Relaxed structures: F-43m NbRuSb(110) on Fm-3m GeTe(100)

2 cells of NbRuSb(110) on 3 of GeTe(100), with [1-10] along [011]; the film is strained by +2.5% and −3.3% in the plane and +0.8% along its normal. The learned potential PET-MAD placed the film on the substrate, for up to three pairs of terminations. DFT then relaxed up to 6 Å on each side of the interface, with the rest of the substrate held and the rest of the film rigid, and the same atoms of each slab alone.

The interface (24 Ge, 22 Nb, 22 Ru, 22 Sb and 24 Te atoms), relaxed in r2SCAN+rVV10:
114
Lattice="4.2036 0 0 0 12.6107 0 0 0 60.48" pbc="T T F"
Te 0.001 4.084 7.303
Te 0.001 8.288 7.303
Te 0.001 12.491 7.303
Ge 2.103 2.268 7.475
Ge 2.103 6.472 7.475
Ge 2.103 10.676 7.475
Ge 4.2 0.091 10.137
Ge 4.2 4.295 10.137
Ge 4.2 8.499 10.137
Te 2.103 2.001 10.257
Te 2.103 6.205 10.257
Te 2.103 10.408 10.257
Te 0 0 13.28
Ge 2.102 2.102 13.28
Te 0 4.204 13.28
Ge 2.102 6.305 13.28
Te 0 8.407 13.28
Ge 2.102 10.509 13.28
Ge 0 0 16.252
Te 2.102 2.102 16.252
Ge 0 4.204 16.252
Te 2.102 6.305 16.252
Ge 0 8.407 16.252
Te 2.102 10.509 16.252
Te 0 0 19.224
Ge 2.102 2.102 19.224
Te 0 4.204 19.224
Ge 2.102 6.305 19.224
Te 0 8.407 19.224
Ge 2.102 10.509 19.224
Ge 0 0 22.197
Te 2.102 2.102 22.197
Ge 0 4.204 22.197
Te 2.102 6.305 22.197
Ge 0 8.407 22.197
Te 2.102 10.509 22.197
Ge 2.219 1.955 25.004
Ge 2.188 10.335 24.986
Te 0.015 4.153 25.089
Ge 2.234 6.1 25.076
Te 4.199 8.381 25.095
Te 0.005 12.594 25.16
Te 1.616 6.231 27.874
Te 2.108 2.081 28.272
Ge 4.096 0.09 28.431
Ge 3.465 8.14 28.618
Te 2.124 10.568 29.008
Ge 2.93 4.413 29.194
Sb 0.213 0.945 31.137
Ru 2.302 2.678 31.073
Sb 0.293 7.136 31.141
Nb 0.28 4.18 31.184
Ru 2.389 8.914 31.191
Nb 0.213 10.433 31.169
Nb 2.323 0.993 33.285
Nb 2.365 7.294 33.321
Ru 0.219 12.001 33.304
Sb 2.363 4.082 33.355
Ru 0.256 5.678 33.391
Sb 2.322 10.404 33.356
Sb 0.237 0.916 35.505
Ru 2.341 2.527 35.502
Nb 0.248 4.116 35.525
Sb 0.247 7.241 35.528
Ru 2.347 8.861 35.515
Nb 0.235 10.429 35.525
Nb 2.344 0.96 37.698
Sb 2.342 4.072 37.703
Ru 0.24 5.692 37.702
Nb 2.344 7.265 37.698
Sb 2.342 10.377 37.703
Ru 0.24 11.998 37.702
Sb 0.241 0.919 39.894
Ru 2.342 2.54 39.893
Nb 0.242 4.113 39.889
Sb 0.241 7.225 39.894
Ru 2.342 8.845 39.893
Nb 0.242 10.418 39.889
Nb 2.344 0.96 42.081
Sb 2.342 4.072 42.085
Ru 0.24 5.692 42.084
Nb 2.344 7.265 42.081
Sb 2.342 10.377 42.085
Ru 0.24 11.998 42.084
Sb 0.241 0.919 44.277
Ru 2.342 2.54 44.275
Nb 0.242 4.113 44.272
Sb 0.241 7.225 44.277
Ru 2.342 8.845 44.275
Nb 0.242 10.418 44.272
Nb 2.344 0.96 46.463
Sb 2.342 4.072 46.468
Ru 0.24 5.692 46.467
Nb 2.344 7.265 46.463
Sb 2.342 10.377 46.468
Ru 0.24 11.998 46.467
Ru 2.341 2.53 48.626
Nb 0.242 4.099 48.624
Ru 2.341 8.836 48.626
Nb 0.242 10.404 48.624
Sb 0.24 0.904 48.679
Sb 0.24 7.21 48.679
Sb 2.342 4.066 50.785
Sb 2.342 10.371 50.785
Nb 2.342 0.954 50.9
Ru 0.239 5.637 50.851
Nb 2.342 7.259 50.9
Ru 0.239 11.943 50.851
Ru 2.345 2.534 52.862
Nb 0.242 4.048 52.899
Ru 2.345 8.839 52.862
Nb 0.242 10.354 52.899
Sb 0.241 0.791 53.192
Sb 0.241 7.097 53.192

The strained slab of F-43m NbRuSb(110) alone (22 Nb, 22 Ru and 22 Sb atoms), relaxed in r2SCAN+rVV10:
66
Lattice="4.2036 0 0 0 12.6107 0 0 0 35.84" pbc="T T F"
Sb 0.257 0.728 6.793
Sb 0.257 7.034 6.793
Ru 2.359 2.526 7.137
Nb 0.258 4.064 7.124
Ru 2.359 8.831 7.137
Nb 0.258 10.369 7.124
Nb 2.359 0.967 9.092
Ru 0.258 5.621 9.143
Nb 2.359 7.272 9.092
Ru 0.258 11.926 9.143
Sb 2.359 4.061 9.23
Sb 2.359 10.367 9.23
Sb 0.258 0.884 11.327
Sb 0.258 7.189 11.327
Ru 2.36 2.511 11.37
Nb 0.257 4.082 11.376
Ru 2.36 8.816 11.37
Nb 0.257 10.387 11.376
Nb 2.36 0.934 13.535
Sb 2.359 4.046 13.54
Ru 0.257 5.666 13.539
Nb 2.36 7.239 13.535
Sb 2.359 10.351 13.54
Ru 0.257 11.972 13.539
Sb 0.257 0.893 15.731
Ru 2.359 2.514 15.73
Nb 0.258 4.087 15.726
Sb 0.257 7.199 15.731
Ru 2.359 8.819 15.73
Nb 0.258 10.392 15.726
Nb 2.36 0.934 17.917
Sb 2.359 4.046 17.922
Ru 0.257 5.666 17.921
Nb 2.36 7.239 17.917
Sb 2.359 10.351 17.922
Ru 0.257 11.972 17.921
Sb 0.257 0.893 20.113
Ru 2.359 2.514 20.112
Nb 0.258 4.087 20.109
Sb 0.257 7.199 20.113
Ru 2.359 8.819 20.112
Nb 0.258 10.392 20.109
Nb 2.36 0.934 22.3
Sb 2.359 4.046 22.305
Ru 0.257 5.666 22.304
Nb 2.36 7.239 22.3
Sb 2.359 10.351 22.305
Ru 0.257 11.972 22.304
Sb 0.257 0.878 24.516
Ru 2.358 2.504 24.463
Nb 0.259 4.073 24.461
Sb 0.257 7.184 24.516
Ru 2.358 8.809 24.463
Nb 0.259 10.378 24.461
Sb 2.358 4.04 26.622
Sb 2.358 10.345 26.622
Nb 2.359 0.928 26.737
Ru 0.255 5.611 26.688
Nb 2.359 7.233 26.737
Ru 0.255 11.917 26.688
Ru 2.361 2.507 28.699
Nb 0.258 4.022 28.735
Ru 2.361 8.813 28.699
Nb 0.258 10.328 28.735
Sb 0.258 0.765 29.029
Sb 0.258 7.071 29.029
